Relaxed structures: Fm-3m SrO(100) on P-3m1 La2O3(01-11)

8 cells of SrO(100) on 4 of La2O3(01-11), with [01-1] along [1-213]; the film is strained by +4.7% and −1.5% in the plane and −0.6% along its normal. The learned potential PET-MAD placed the film on the substrate, for up to three pairs of terminations. DFT then relaxed up to 6 Å on each side of the interface, with the rest of the substrate held and the rest of the film rigid, and the same atoms of each slab alone.

The interface (56 La, 140 O and 56 Sr atoms), relaxed in r2SCAN+rVV10:
252
Lattice="-1.9621 6.9629 0 -13.7343 -6.9629 0 0 0 50.4" pbc="T T F"
O -11.774 -0.997 6.796
O -7.85 -0.997 6.796
O -3.926 -0.997 6.796
O -1.964 5.966 6.796
La -13.739 -2.127 7.381
La -9.815 -2.127 7.381
La -5.891 -2.127 7.381
La -3.929 4.836 7.381
O -11.767 -4.132 7.806
O -9.805 2.831 7.806
O -5.881 2.831 7.806
O -1.957 2.831 7.806
La -13.737 -5.916 7.94
La -11.775 1.047 7.94
La -7.85 1.047 7.94
La -3.926 1.047 7.94
O -13.735 -0.058 8.586
O -9.81 -0.058 8.586
O -5.886 -0.058 8.586
O -1.962 -0.058 8.586
O -13.733 -2.618 9.654
O -9.809 -2.618 9.654
O -5.885 -2.618 9.654
O -3.923 4.345 9.654
La -11.773 -3.781 10.276
La -7.849 -3.781 10.276
La -5.887 3.181 10.276
La -1.963 3.181 10.276
O -13.736 -5.657 10.485
O -11.774 1.306 10.485
O -7.85 1.306 10.485
O -3.925 1.306 10.485
La -13.734 -0.529 10.867
La -9.81 -0.529 10.867
La -5.886 -0.529 10.867
La -1.962 -0.529 10.867
O -11.771 -1.65 11.509
O -7.846 -1.65 11.509
O -3.922 -1.65 11.509
O -1.96 5.313 11.509
O -11.772 -4.31 12.603
O -9.81 2.653 12.603
O -5.886 2.653 12.603
O -1.962 2.653 12.603
La -13.734 -5.438 13.271
La -11.772 1.525 13.271
La -7.848 1.525 13.271
La -3.924 1.525 13.271
O -13.734 -0.328 13.532
O -9.81 -0.328 13.532
O -5.886 -0.328 13.532
O -1.962 -0.328 13.532
La -11.772 -2.182 13.793
La -7.848 -2.182 13.793
La -5.886 4.781 13.793
La -1.962 4.781 13.793
O -13.734 -3.31 14.461
O -9.81 -3.31 14.461
O -7.848 3.653 14.461
O -3.924 3.653 14.461
O -13.734 -5.969 15.569
O -11.772 0.994 15.569
O -7.848 0.994 15.569
O -3.924 0.994 15.569
La -13.734 -0.133 16.237
La -9.81 -0.133 16.237
La -5.886 -0.133 16.237
La -1.962 -0.133 16.237
O -11.772 -1.987 16.498
O -7.848 -1.987 16.498
O -3.924 -1.987 16.498
O -1.962 4.976 16.498
La -13.734 -3.841 16.759
La -9.81 -3.841 16.759
La -7.848 3.122 16.759
La -3.924 3.122 16.759
O -11.772 -4.968 17.427
O -9.81 1.995 17.427
O -5.886 1.995 17.427
O -1.962 1.995 17.427
O -13.734 -0.664 18.536
O -9.81 -0.664 18.536
O -5.886 -0.664 18.536
O -1.962 -0.664 18.536
La -11.772 -1.792 19.203
La -7.848 -1.792 19.203
La -3.924 -1.792 19.203
La -1.962 5.171 19.203
O -13.734 -3.646 19.464
O -9.81 -3.646 19.464
O -7.848 3.317 19.464
O -3.924 3.317 19.464
La -11.772 -5.5 19.725
La -9.81 1.463 19.725
La -5.886 1.463 19.725
La -1.962 1.463 19.725
O -13.734 -6.627 20.393
O -11.772 0.336 20.393
O -7.848 0.336 20.393
O -3.924 0.336 20.393
O -11.774 -2.298 21.51
O -7.817 -2.323 21.51
O -5.873 4.615 21.502
O -2.018 4.67 21.505
La -9.808 -3.409 22.143
La -13.791 -3.392 22.164
La -7.815 3.462 22.169
La -3.917 3.486 22.215
O -1.949 1.632 22.335
O -5.842 1.543 22.416
O -11.788 -5.194 22.501
O -9.825 1.659 22.453
La -11.791 -0.184 22.695
La -7.759 -0.229 22.704
La -3.913 -0.183 22.687
La -2.055 6.834 22.698
O -13.791 -1.23 23.317
O -5.838 -1.413 23.395
O -9.784 -1.257 23.429
O -3.945 5.636 23.413
O -9.699 -3.972 24.389
O -13.815 -3.881 24.424
O -7.758 2.702 24.387
O -3.874 2.808 24.453
La -11.848 -4.907 24.993
La -9.832 1.645 24.974
O -12.036 0.327 25.249
La -5.849 1.663 25.252
La -1.967 1.997 25.401
O -13.811 -6.674 25.473
O -7.762 -0.209 25.499
La -13.657 -1.59 25.626
O -4.003 -0.061 25.608
La -5.742 -2.087 25.676
La -9.516 -2.047 25.662
La -3.89 5.173 25.724
O -11.662 -2.784 26.087
O -7.648 -3.366 26.201
O -5.748 3.773 26.185
O -1.877 4.182 26.175
O -2.543 1.893 28.157
Sr -7.829 -0.75 28.321
O -13.758 -0.697 28.261
Sr -4.088 -0.017 28.25
Sr -0.29 0.604 28.259
O -6.372 1.268 28.314
Sr -12.422 1.605 28.33
O -3.824 5.501 28.289
O -5.604 -2.125 28.357
O -10.122 0.424 28.362
Sr -8.955 2.685 28.386
O -12.835 -4.21 28.524
O -9.312 -3.025 28.498
Sr -11.534 -1.945 28.457
Sr -5.293 3.452 28.48
Sr -1.403 4.049 28.493
Sr -12.818 -4.096 30.934
Sr -9.184 -3.107 30.921
Sr -5.537 -2.195 30.904
O -7.816 -0.908 30.891
Sr -13.816 -0.574 30.91
O -4.127 -0.075 30.884
Sr -10.15 0.351 30.895
O -0.446 0.706 30.9
Sr -6.471 1.24 30.903
O -12.455 1.599 30.861
Sr -2.757 2.018 30.899
O -8.806 2.564 30.899
O -5.119 3.387 30.94
Sr -3.771 5.553 30.897
O -11.531 -1.843 30.954
O -1.477 4.224 30.955
Sr -10.517 -5.322 33.458
O -12.847 -4.017 33.458
O -9.168 -3.146 33.458
O -5.489 -2.276 33.458
Sr -11.498 -1.841 33.458
Sr -7.819 -0.971 33.458
O -13.828 -0.535 33.458
Sr -4.14 -0.1 33.458
O -10.149 0.335 33.458
Sr -0.461 0.77 33.458
O -6.47 1.205 33.458
O -2.791 2.076 33.458
Sr -8.8 2.511 33.458
Sr -5.121 3.381 33.458
Sr -1.443 4.252 33.458
O -3.772 5.557 33.458
O -10.517 -5.322 36.017
Sr -12.847 -4.017 36.017
Sr -9.168 -3.146 36.017
Sr -5.489 -2.276 36.017
O -11.498 -1.841 36.017
O -7.819 -0.971 36.017
Sr -13.828 -0.535 36.017
O -4.14 -0.1 36.017
Sr -10.149 0.335 36.017
O -0.461 0.77 36.017
Sr -6.47 1.205 36.017
Sr -2.791 2.076 36.017
O -8.8 2.511 36.017
O -5.121 3.381 36.017
O -1.443 4.252 36.017
Sr -3.772 5.557 36.017
Sr -10.517 -5.322 38.576
O -12.847 -4.017 38.576
O -9.168 -3.146 38.576
O -5.489 -2.276 38.576
Sr -11.498 -1.841 38.576
Sr -7.819 -0.971 38.576
O -13.828 -0.535 38.576
Sr -4.14 -0.1 38.576
O -10.149 0.335 38.576
Sr -0.461 0.77 38.576
O -6.47 1.205 38.576
O -2.791 2.076 38.576
Sr -8.8 2.511 38.576
Sr -5.121 3.381 38.576
Sr -1.443 4.252 38.576
O -3.772 5.557 38.576
O -10.522 -5.32 41.139
Sr -12.846 -4.016 41.136
Sr -9.168 -3.146 41.136
Sr -5.489 -2.276 41.136
O -11.503 -1.838 41.139
O -7.824 -0.968 41.139
Sr -13.827 -0.535 41.136
O -4.146 -0.098 41.139
Sr -10.149 0.335 41.136
O -0.467 0.773 41.139
Sr -6.47 1.206 41.136
Sr -2.791 2.076 41.136
O -8.805 2.513 41.139
O -5.127 3.384 41.139
O -1.448 4.254 41.139
Sr -3.772 5.558 41.136
O -12.847 -4.023 43.598
O -9.168 -3.152 43.598
O -5.49 -2.282 43.598
O -13.828 -0.541 43.598
O -10.149 0.329 43.598
O -6.471 1.199 43.598
O -2.792 2.07 43.598
O -3.773 5.551 43.598
Sr -10.52 -5.322 43.66
Sr -11.501 -1.841 43.66
Sr -7.822 -0.971 43.66
Sr -4.143 -0.1 43.66
Sr -0.464 0.77 43.66
Sr -8.803 2.511 43.66
Sr -5.124 3.381 43.66
Sr -1.445 4.251 43.66

The strained slab of Fm-3m SrO(100) alone (56 O and 56 Sr atoms), relaxed in r2SCAN+rVV10:
112
Lattice="-1.9621 6.9629 0 -13.7343 -6.9629 0 0 0 28.8" pbc="T T F"
Sr -10.51 -5.278 6.768
O -12.838 -3.976 6.823
O -9.159 -3.106 6.823
O -5.48 -2.235 6.823
Sr -11.491 -1.797 6.768
Sr -7.812 -0.927 6.768
O -13.819 -0.494 6.823
Sr -4.133 -0.056 6.768
O -10.14 0.376 6.823
Sr -0.455 0.814 6.768
O -6.461 1.246 6.823
O -2.783 2.117 6.823
Sr -8.793 2.555 6.768
Sr -5.114 3.425 6.768
Sr -1.436 4.296 6.768
O -3.764 5.598 6.823
O -10.51 -5.278 9.265
Sr -12.84 -3.973 9.29
Sr -9.161 -3.103 9.29
Sr -5.482 -2.232 9.29
O -11.491 -1.797 9.265
O -7.812 -0.927 9.265
Sr -13.821 -0.492 9.29
O -4.133 -0.056 9.265
Sr -10.142 0.379 9.29
O -0.454 0.814 9.265
Sr -6.463 1.249 9.29
Sr -2.784 2.12 9.29
O -8.793 2.555 9.265
O -5.114 3.425 9.265
O -1.435 4.296 9.265
Sr -3.765 5.601 9.29
Sr -10.508 -5.278 11.841
O -12.838 -3.973 11.841
O -9.159 -3.103 11.841
O -5.481 -2.232 11.841
Sr -11.49 -1.797 11.841
Sr -7.811 -0.927 11.841
O -13.819 -0.491 11.841
Sr -4.132 -0.056 11.841
O -10.141 0.379 11.841
Sr -0.453 0.814 11.841
O -6.462 1.249 11.841
O -2.783 2.12 11.841
Sr -8.792 2.555 11.841
Sr -5.113 3.425 11.841
Sr -1.434 4.296 11.841
O -3.764 5.601 11.841
O -10.508 -5.278 14.4
Sr -12.838 -3.973 14.4
Sr -9.159 -3.103 14.4
Sr -5.481 -2.232 14.4
O -11.49 -1.797 14.4
O -7.811 -0.927 14.4
Sr -13.819 -0.491 14.4
O -4.132 -0.056 14.4
Sr -10.141 0.379 14.4
O -0.453 0.814 14.4
Sr -6.462 1.249 14.4
Sr -2.783 2.12 14.4
O -8.792 2.555 14.4
O -5.113 3.425 14.4
O -1.434 4.296 14.4
Sr -3.764 5.601 14.4
Sr -10.508 -5.278 16.959
O -12.838 -3.973 16.959
O -9.159 -3.103 16.959
O -5.481 -2.232 16.959
Sr -11.49 -1.797 16.959
Sr -7.811 -0.927 16.959
O -13.819 -0.491 16.959
Sr -4.132 -0.056 16.959
O -10.141 0.379 16.959
Sr -0.453 0.814 16.959
O -6.462 1.249 16.959
O -2.783 2.12 16.959
Sr -8.792 2.555 16.959
Sr -5.113 3.425 16.959
Sr -1.434 4.296 16.959
O -3.764 5.601 16.959
O -10.514 -5.276 19.523
Sr -12.838 -3.973 19.519
Sr -9.159 -3.102 19.519
Sr -5.48 -2.232 19.519
O -11.495 -1.795 19.523
O -7.816 -0.924 19.523
Sr -13.819 -0.491 19.519
O -4.137 -0.054 19.523
Sr -10.14 0.379 19.519
O -0.458 0.817 19.523
Sr -6.461 1.25 19.519
Sr -2.782 2.12 19.519
O -8.797 2.557 19.523
O -5.118 3.428 19.523
O -1.439 4.298 19.523
Sr -3.763 5.602 19.519
Sr -10.511 -5.279 22.044
O -12.839 -3.979 21.981
O -9.16 -3.109 21.981
O -5.481 -2.238 21.981
Sr -11.492 -1.797 22.044
Sr -7.813 -0.927 22.044
O -13.82 -0.497 21.981
Sr -4.134 -0.056 22.044
O -10.141 0.373 21.981
Sr -0.456 0.814 22.044
O -6.462 1.243 21.981
O -2.783 2.114 21.981
Sr -8.794 2.555 22.044
Sr -5.115 3.425 22.044
Sr -1.437 4.295 22.044
O -3.764 5.595 21.981
